Relaxed point defects in BeSiAs2 (P21)

Each is one defect in a periodic cell, named by the atoms that it adds and removes. Nearby atoms may have rearranged, and its site needn't be the most stable one. Unless it was free, the lattice is the bulk crystal's, which may come from another functional.

One interstitial H atom (As24Be12HSi12, charge +1), loosely relaxed in r2SCAN:
49
Lattice="1.4202 6.2053 -7.3807 1.4202 -6.2053 -7.3807 -9.9256 0 -0.0025" pbc="T T T"
Si -4.973 0.004 -14.34
Si 1.399 -0.005 -13.129
As -6.374 -0.826 -12.639
Si -2.129 0.003 -11.878
As 0.029 -0.821 -11.388
Be -5.646 -0.06 -10.687
As -5.587 2.219 -10.461
Si -3.522 -3.102 -10.228
As -3.573 -0.723 -10.168
Si -3.408 3.136 -10.157
As 0.712 -3.929 -9.501
As 0.714 2.272 -9.494
Be 0.729 0.009 -9.391
As -7.091 -0.719 -9.096
Si -7.063 -3.097 -9.021
Si -7.114 3.143 -8.889
Be -2.827 0.005 -8.174
As -2.866 -3.928 -8.124
As -2.814 2.269 -8.07
As -0.74 -0.719 -7.864
As -0.738 5.485 -7.858
Si -0.692 -3.088 -7.804
Si -0.646 3.117 -7.754
Si -6.389 0.012 -6.965
As -6.311 -3.831 -6.92
As -6.326 2.382 -6.833
As -4.217 -0.823 -6.599
As -4.215 5.384 -6.603
Be -4.238 -3.078 -6.541
Be -4.236 3.125 -6.536
Si -0.031 0.012 -5.752
As -0.031 -3.836 -5.664
Be -7.922 -3.024 -5.686
As 0.03 2.379 -5.629
As -7.801 -0.814 -5.263
Be -7.8 3.105 -5.316
As -3.496 -3.827 -4.552
As -3.493 2.385 -4.552
Si -3.549 0.012 -4.496
H -7.334 -2.991 -4.178
Be -1.43 -3.076 -4.076
Be -1.429 3.118 -4.083
As -1.393 -0.818 -4.011
Be -7.062 -0.012 -3.269
As -7.094 2.268 -3.346
As -4.995 -0.712 -2.782
Be -0.701 0.016 -2.011
As -8.519 -0.71 -1.707
Be -4.248 0.016 -0.79

One interstitial H atom (As24Be12HSi12, charge -1), loosely relaxed in r2SCAN:
49
Lattice="1.4202 6.2053 -7.3807 1.4202 -6.2053 -7.3807 -9.9256 0 -0.0025" pbc="T T T"
Si -4.822 0.153 -13.951
Si 1.389 -0.016 -13.129
As -6.44 -0.881 -12.568
H -4.311 0.74 -12.608
Si -2.189 -0.001 -11.948
As -0.013 -0.811 -11.401
As -5.703 2.268 -10.753
Be -5.693 -0.007 -10.636
Si -3.537 -3.11 -10.267
Si -3.533 3.088 -10.292
As -3.608 -0.742 -10.203
As 0.708 -3.943 -9.54
As 0.723 2.273 -9.533
Be 0.711 0.014 -9.417
As -7.123 -0.715 -9.075
Si -7.08 -3.081 -9.047
Si -7.065 3.171 -9.018
As -2.863 -3.945 -8.162
Be -2.83 -0.011 -8.225
As -2.848 2.25 -8.19
As -0.742 -0.74 -7.876
As -0.723 5.478 -7.882
Si -0.676 -3.114 -7.817
Si -0.675 3.104 -7.83
As -6.353 -3.743 -6.944
Si -6.422 0.007 -6.942
As -6.35 2.375 -6.918
As -4.15 5.307 -6.671
Be -4.257 -3.073 -6.591
As -4.221 -0.818 -6.634
Be -4.24 3.063 -6.6
Si -0.036 -0.008 -5.757
As 0.019 -3.839 -5.681
As -0.006 2.368 -5.687
Be -7.8 -3.078 -5.371
Be -7.819 3.084 -5.376
As -7.817 -0.816 -5.213
As -3.489 -3.83 -4.613
As -3.504 2.365 -4.59
Si -3.549 -0.009 -4.519
Be -1.432 -3.104 -4.116
Be -1.444 3.124 -4.115
As -1.389 -0.835 -4.007
As -7.113 2.263 -3.376
Be -7.113 -0.004 -3.214
As -5.011 -0.738 -2.825
Be -0.629 -0.011 -2.006
As -8.468 -0.682 -1.556
Be -4.227 -0.011 -0.843

One interstitial H atom (As24Be12HSi12, atomic moments summing to 0.6 μB), loosely relaxed in r2SCAN:
49
Lattice="1.4202 6.2053 -7.3807 1.4202 -6.2053 -7.3807 -9.9256 0 -0.0025" pbc="T T T"
Si -5.476 0.191 -14.44
Si 1.426 -0.018 -13.125
As -6.383 -0.893 -12.547
Si -2.162 -0.013 -11.957
As -0.007 -0.834 -11.425
As -5.657 2.263 -10.748
Be -5.623 0.009 -10.648
Si -3.503 3.108 -10.257
Si -3.508 -3.092 -10.237
As -3.564 -0.722 -10.183
As 0.737 -3.949 -9.525
As 0.71 2.258 -9.524
Be 0.706 0.002 -9.437
As -7.107 -0.715 -9.116
Si -7.051 -3.08 -8.991
Si -7.06 3.087 -9.022
Be -2.816 0.02 -8.202
As -2.823 -3.937 -8.148
As -2.861 2.284 -8.142
As -0.722 -0.736 -7.874
As -0.746 5.47 -7.86
Si -0.643 -3.113 -7.792
Si -0.674 3.109 -7.792
H -8.278 -5.441 -7.268
Si -6.404 0.01 -6.987
As -6.265 -3.747 -6.885
As -6.342 2.374 -6.902
As -4.342 5.418 -6.653
Be -4.193 -3.072 -6.561
As -4.217 -0.819 -6.641
Be -4.265 3.167 -6.553
Si -0.002 -0.002 -5.766
As 0.052 -3.846 -5.657
As 0.02 2.365 -5.665
Be -7.774 -3.075 -5.345
As -7.777 -0.826 -5.251
Be -7.795 3.08 -5.323
As -3.477 -3.838 -4.584
As -3.494 2.386 -4.586
Si -3.557 0.012 -4.543
Be -1.423 -3.098 -4.101
As -1.414 -0.835 -4.06
Be -1.428 3.117 -4.091
Be -7.043 0.004 -3.288
As -7.08 2.261 -3.333
As -4.982 -0.726 -2.815
Be -0.716 -0.013 -2.075
As -8.536 -0.778 -1.817
Be -4.285 0.008 -0.802
